Relaxed structures from a DFT study of F at the coincidence interface of Ir(111) with O-terminated α-quartz SiO2(0001)

They can include metastable forms and reference structures, such as a clean host or a free molecule. Learned potentials proposed many of the starting structures, and made any amorphous part.

A slab (Ir78O48Si20), relaxed in r2SCAN with the first 25 atoms held:
146
Lattice="9.5154 2.3545 0 -6.7967 7.0634 0 0 0 35.48" pbc="T T F"
Si 3.661 5.939 15.06
Si 1.976 1.242 15.155
Si 6.921 3.018 15.202
Si -1.114 5.531 15.216
O 3.867 4.544 15.885
O -5.101 6.904 15.916
O 6.925 4.425 15.984
O 2.847 6.952 16.038
O -1.066 4.178 16.082
O 1.692 2.418 16.311
O -1.355 6.789 16.251
O 6.952 1.861 16.377
Ir 4.201 4.455 17.87
Ir -5.232 6.776 17.913
Ir 0.219 2.044 17.989
Ir 2.89 2.078 17.992
Ir 5.61 2.068 18.002
Ir 8.272 2.054 17.991
Ir -3.903 4.432 18.013
Ir -1.19 4.361 18.028
Ir 1.52 4.444 18.036
Ir 6.935 4.45 17.953
Ir -2.529 6.747 17.958
Ir 0.112 6.715 18.015
Ir 2.864 6.812 17.964
O -0.264 2.027 6.195
O 3.66 2.924 6.413
O 8.767 3.105 6.377
O 0.764 6.041 6.522
O -3.855 4.269 6.6
O 0.345 7.302 7.336
O 3.087 3.978 7.435
Si -0.9 1.593 7.871
O -2.068 2.71 7.911
Si 3.938 2.699 8.005
Si -3.185 3.915 7.981
Si 1.128 6.087 8.115
O 0.532 1.83 8.621
O 5.378 2.92 8.621
O -2.355 5.158 8.684
O 2.596 6.352 8.651
O 3.154 1.554 8.788
O 7.99 2.767 8.842
O 0.288 5.197 9.149
O 5.181 5.861 9.111
Si 1.745 1.403 9.582
Si 6.615 2.739 9.652
Si 3.714 5.918 9.748
Si -1.205 5.015 9.789
O -5.088 6.956 10.151
O -0.296 8.352 10.336
O 3.289 4.472 10.377
O -1.295 3.557 10.473
O 6.552 3.865 10.822
O 1.792 2.374 10.876
O -1.397 6.091 10.978
O 3.604 6.98 10.964
Si -2.167 2.724 11.533
Si 2.488 3.661 11.538
Si -5.52 6.105 11.453
Si -0.698 7.413 11.569
O 2.732 9.201 12.144
O 1.289 4.517 12.213
O -3.206 3.657 12.339
O 0.664 7.051 12.373
O -1.772 8.109 12.537
O -1.115 2.149 12.599
O -4.368 5.979 12.598
O 3.547 3.218 12.681
Si -0.33 0.915 13.23
Si 1.254 5.798 13.199
Si -3.562 4.821 13.401
Si 4.41 2.153 13.521
O 2.779 5.936 13.706
O 1.015 1.497 13.903
O -2.248 5.487 14.072
O 5.636 2.899 14.256
O 8.254 2.65 14.389
O 0.327 5.643 14.511
O 3.495 1.429 14.646
O 5.1 6.541 14.624
Ir -1.188 1.298 20.097
Ir 4.237 1.305 20.117
Ir 5.588 3.658 20.107
Ir -3.915 6.014 20.118
Ir 1.525 6.014 20.111
Ir 4.23 6.008 20.133
Ir 2.892 8.371 20.096
Ir 1.532 1.28 20.175
Ir -2.567 3.63 20.154
Ir 0.165 3.638 20.182
Ir 2.902 3.655 20.163
Ir -1.208 5.981 20.189
Ir 0.158 8.353 20.214
Ir 0.163 0.497 22.354
Ir -1.202 2.848 22.352
Ir 1.528 2.85 22.383
Ir 6.959 2.849 22.384
Ir 4.24 2.85 22.355
Ir -2.561 5.213 22.374
Ir 0.16 5.202 22.366
Ir 2.889 5.209 22.366
Ir 5.596 5.201 22.375
Ir -3.92 7.552 22.361
Ir -1.192 7.562 22.394
Ir 1.526 7.557 22.358
Ir 4.24 7.553 22.383
Ir 0.165 2.066 24.597
Ir 2.883 2.067 24.604
Ir 5.6 2.068 24.607
Ir 8.319 2.071 24.599
Ir -3.917 4.419 24.602
Ir -1.198 4.418 24.601
Ir 1.523 4.42 24.598
Ir 4.242 4.419 24.601
Ir 6.96 4.42 24.597
Ir -5.275 6.774 24.594
Ir -2.558 6.774 24.601
Ir 0.166 6.776 24.6
Ir 2.883 6.775 24.595
Ir -1.197 1.285 26.803
Ir 1.523 1.282 26.811
Ir 4.242 1.281 26.801
Ir -2.558 3.641 26.804
Ir 0.164 3.636 26.804
Ir 2.881 3.637 26.813
Ir 5.599 3.638 26.806
Ir -3.918 5.99 26.811
Ir -1.193 5.992 26.807
Ir 1.525 5.995 26.795
Ir 4.239 5.991 26.821
Ir 0.165 8.347 26.823
Ir 2.882 8.349 26.8
Ir 0.164 0.5 28.976
Ir -1.195 2.849 28.975
Ir 1.523 2.857 28.982
Ir 4.244 2.851 28.975
Ir 6.959 2.858 28.981
Ir -2.553 5.214 28.978
Ir 0.166 5.204 28.975
Ir 2.878 5.206 28.98
Ir 5.609 5.208 28.98
Ir -3.912 7.562 28.978
Ir -1.197 7.557 28.979
Ir 1.528 7.563 28.977
Ir 4.238 7.56 28.982

A slab (FIr77O48Si20), relaxed in r2SCAN with the first 25 atoms held:
146
Lattice="9.5154 2.3545 0 -6.7967 7.0634 0 0 0 35.48" pbc="T T F"
Si 3.661 5.939 15.06
Si 1.976 1.242 15.155
Si 6.921 3.018 15.202
Si -1.114 5.531 15.216
O 3.867 4.544 15.885
O -5.101 6.904 15.916
O 6.925 4.425 15.984
O 2.847 6.952 16.038
O -1.066 4.178 16.082
O 1.692 2.418 16.311
O -1.355 6.789 16.251
O 6.952 1.861 16.377
Ir 4.201 4.455 17.87
Ir -5.232 6.776 17.913
Ir 0.219 2.044 17.989
Ir 2.89 2.078 17.992
Ir 5.61 2.068 18.002
Ir 8.272 2.054 17.991
Ir -3.903 4.432 18.013
Ir -1.19 4.361 18.028
Ir 1.52 4.444 18.036
Ir 6.935 4.45 17.953
Ir -2.529 6.747 17.958
Ir 0.112 6.715 18.015
Ir 2.864 6.812 17.964
O -1.038 1.629 6.499
O 3.729 2.914 6.501
O -4.231 4.867 6.527
O 0.677 6.347 6.509
O -1.399 2.828 7.512
O -4.853 6.015 7.46
O 0.122 7.464 7.527
O 3.146 3.933 7.604
Si -0.586 1.525 8.05
Si 4.143 2.726 8.055
Si -3.88 4.883 8.108
Si 0.96 6.189 8.094
O 0.943 1.608 8.489
O 5.609 3.06 8.579
O -2.447 5.327 8.647
O 2.394 6.428 8.742
O 3.527 1.544 8.962
O 0.173 5.122 9.007
O 8.186 2.908 9.092
O 4.987 6.16 9.125
Si 2.06 1.341 9.616
Si 6.706 2.781 9.726
Si -1.277 5.022 9.711
Si 3.525 6.046 9.821
O -4.83 6.916 10.246
O -1.457 3.534 10.308
O -0.256 8.361 10.318
O 3.297 4.567 10.437
O 1.865 2.393 10.827
O 6.532 3.852 10.932
O -1.367 6.075 10.934
O 3.447 7.108 11.033
Si -2.211 2.788 11.53
Si -5.529 6.186 11.521
Si -0.684 7.406 11.543
Si 2.509 3.679 11.554
O -6.774 7.065 12.049
O 1.282 4.5 12.217
O -3.248 3.761 12.279
O 0.669 7.04 12.353
O -1.776 8.105 12.489
O -1.098 2.33 12.596
O 3.568 3.22 12.68
O -4.462 6.012 12.727
Si -0.341 1.058 13.213
Si 1.255 5.793 13.2
Si -3.583 4.847 13.436
Si 4.417 2.133 13.512
O 2.785 5.936 13.696
O 1.009 1.569 13.916
O -2.245 5.497 14.062
O 8.233 2.719 14.317
O 5.637 2.868 14.254
O 0.323 5.649 14.5
O 3.489 1.397 14.611
O 5.119 6.504 14.637
Ir -1.187 1.298 20.095
Ir 4.239 1.305 20.116
Ir 5.589 3.657 20.107
Ir -3.908 6.012 20.12
Ir 1.523 6.014 20.109
Ir 4.231 6.013 20.135
Ir 2.898 8.37 20.098
Ir 1.534 1.28 20.171
Ir -2.569 3.627 20.16
Ir 0.167 3.636 20.179
Ir 2.902 3.657 20.166
Ir -1.205 5.981 20.188
Ir 0.16 8.354 20.214
Ir -1.199 2.846 22.349
Ir 0.165 0.499 22.351
Ir 1.53 2.847 22.386
Ir 4.242 2.848 22.353
Ir 6.965 2.85 22.383
Ir -2.548 5.207 22.383
Ir 0.163 5.2 22.362
Ir 2.889 5.207 22.356
Ir 5.594 5.194 22.387
Ir -3.918 7.552 22.355
Ir -1.19 7.563 22.391
Ir 1.526 7.56 22.358
Ir 4.241 7.564 22.385
Ir 0.172 2.07 24.589
Ir 2.878 2.067 24.605
Ir 5.599 2.066 24.604
Ir 8.33 2.069 24.605
Ir -3.926 4.425 24.598
Ir -1.2 4.42 24.598
Ir 1.526 4.41 24.602
Ir 4.246 4.418 24.6
Ir 6.966 4.425 24.606
Ir -5.274 6.766 24.593
Ir -2.558 6.774 24.599
Ir 0.173 6.773 24.595
Ir 2.885 6.759 24.579
Ir -1.163 1.303 26.794
Ir 4.22 1.296 26.799
Ir -2.523 3.631 26.829
Ir 0.201 3.624 26.85
Ir 5.611 3.641 26.786
Ir -3.908 5.99 26.791
Ir -1.186 5.994 26.779
Ir 1.537 5.965 26.788
Ir 4.248 5.995 26.792
Ir 0.174 8.348 26.807
Ir 2.89 8.375 26.822
Ir 1.519 1.318 26.858
Ir 2.856 3.613 26.864
Ir 4.282 2.845 28.942
Ir 2.915 5.241 28.946
Ir 0.166 5.284 28.935
Ir -3.858 7.511 28.947
Ir 0.166 0.439 28.976
Ir 6.92 2.847 28.966
Ir -1.245 2.888 28.986
Ir -2.524 5.223 28.965
Ir 5.599 5.19 28.964
Ir -1.198 7.55 28.979
Ir 1.552 7.55 28.972
Ir 4.238 7.559 28.966
F -0.002 1.963 30.435

A slab (FIr77O48Si20), relaxed in r2SCAN with the first 25 atoms held:
146
Lattice="9.5154 2.3545 0 -6.7967 7.0634 0 0 0 35.48" pbc="T T F"
Si 3.661 5.939 15.06
Si 1.976 1.242 15.155
Si 6.921 3.018 15.202
Si -1.114 5.531 15.216
O 3.867 4.544 15.885
O -5.101 6.904 15.916
O 6.925 4.425 15.984
O 2.847 6.952 16.038
O -1.066 4.178 16.082
O 1.692 2.418 16.311
O -1.355 6.789 16.251
O 6.952 1.861 16.377
Ir 4.201 4.455 17.87
Ir -5.232 6.776 17.913
Ir 0.219 2.044 17.989
Ir 2.89 2.078 17.992
Ir 5.61 2.068 18.002
Ir 8.272 2.054 17.991
Ir -3.903 4.432 18.013
Ir -1.19 4.361 18.028
Ir 1.52 4.444 18.036
Ir 6.935 4.45 17.953
Ir -2.529 6.747 17.958
Ir 0.112 6.715 18.015
Ir 2.864 6.812 17.964
O -1.038 1.637 6.496
O 3.726 2.912 6.496
O -4.23 4.871 6.524
O 0.682 6.346 6.505
O -1.401 2.833 7.511
O -4.857 6.013 7.462
O 0.129 7.465 7.522
O 3.146 3.934 7.598
Si -0.588 1.529 8.047
Si 4.141 2.726 8.05
Si -3.88 4.883 8.105
Si 0.963 6.188 8.09
O 0.94 1.612 8.488
O 5.608 3.057 8.572
O -2.448 5.33 8.646
O 2.396 6.423 8.739
O 3.524 1.546 8.959
O 0.172 5.122 9.002
O 8.184 2.909 9.086
O 4.99 6.154 9.119
Si 2.058 1.343 9.615
Si 6.705 2.781 9.721
Si -1.277 5.024 9.709
Si 3.528 6.042 9.817
O -4.833 6.919 10.244
O -1.457 3.535 10.305
O -0.255 8.362 10.315
O 3.303 4.563 10.434
O 1.864 2.395 10.826
O 6.53 3.854 10.925
O -1.364 6.076 10.932
O 3.452 7.105 11.027
Si -2.209 2.786 11.526
Si -5.527 6.184 11.519
Si -0.685 7.409 11.542
Si 2.51 3.681 11.553
O -6.774 7.058 12.051
O 1.283 4.508 12.21
O -3.244 3.758 12.281
O 0.666 7.045 12.357
O -1.781 8.111 12.481
O -1.094 2.324 12.587
O 3.564 3.223 12.683
O -4.458 6.01 12.722
Si -0.34 1.054 13.211
Si 1.255 5.796 13.199
Si -3.581 4.846 13.436
Si 4.416 2.134 13.511
O 2.784 5.938 13.696
O 1.01 1.567 13.915
O -2.246 5.498 14.062
O 8.232 2.72 14.317
O 5.638 2.866 14.253
O 0.323 5.645 14.498
O 3.489 1.397 14.611
O 5.119 6.504 14.636
Ir -1.189 1.298 20.099
Ir 4.238 1.304 20.114
Ir 5.588 3.661 20.107
Ir -3.909 6.012 20.122
Ir 1.526 6.016 20.111
Ir 4.233 6.013 20.14
Ir 2.893 8.375 20.095
Ir 1.533 1.281 20.171
Ir -2.571 3.63 20.157
Ir 0.169 3.637 20.18
Ir 2.902 3.657 20.163
Ir -1.206 5.98 20.188
Ir 0.158 8.354 20.212
Ir -1.196 2.849 22.346
Ir 4.24 2.848 22.35
Ir 0.166 0.501 22.352
Ir 1.531 2.848 22.387
Ir 6.963 2.85 22.38
Ir -2.551 5.21 22.383
Ir 0.164 5.202 22.362
Ir 2.889 5.21 22.36
Ir 5.59 5.196 22.384
Ir -3.919 7.553 22.357
Ir -1.192 7.565 22.391
Ir 1.527 7.56 22.354
Ir 4.24 7.564 22.387
Ir 0.165 2.072 24.6
Ir 2.883 2.07 24.604
Ir 5.603 2.074 24.598
Ir 8.321 2.075 24.598
Ir -3.914 4.421 24.611
Ir -1.199 4.422 24.594
Ir 1.525 4.419 24.594
Ir 4.244 4.423 24.601
Ir 6.961 4.423 24.596
Ir -5.275 6.771 24.588
Ir -2.556 6.78 24.601
Ir 0.17 6.777 24.597
Ir 2.881 6.773 24.588
Ir -1.158 1.297 26.825
Ir 1.52 1.321 26.819
Ir 4.207 1.287 26.821
Ir -2.55 3.646 26.787
Ir 0.201 3.632 26.846
Ir 5.602 3.637 26.787
Ir -3.918 6.012 26.814
Ir -1.192 5.997 26.782
Ir 1.528 5.964 26.795
Ir 4.238 5.993 26.789
Ir 0.168 8.35 26.808
Ir 2.881 8.364 26.802
Ir 2.851 3.614 26.856
Ir -1.263 2.881 28.939
Ir 4.316 2.859 28.937
Ir 2.9 5.236 28.95
Ir 0.157 5.256 28.942
Ir 4.226 7.515 28.95
Ir 0.144 0.503 28.977
Ir 6.96 2.876 28.973
Ir -2.528 5.226 28.966
Ir 5.602 5.198 28.964
Ir -1.201 7.546 28.973
Ir -3.897 7.559 28.983
Ir 1.538 7.555 28.974
F 1.505 0.989 30.53
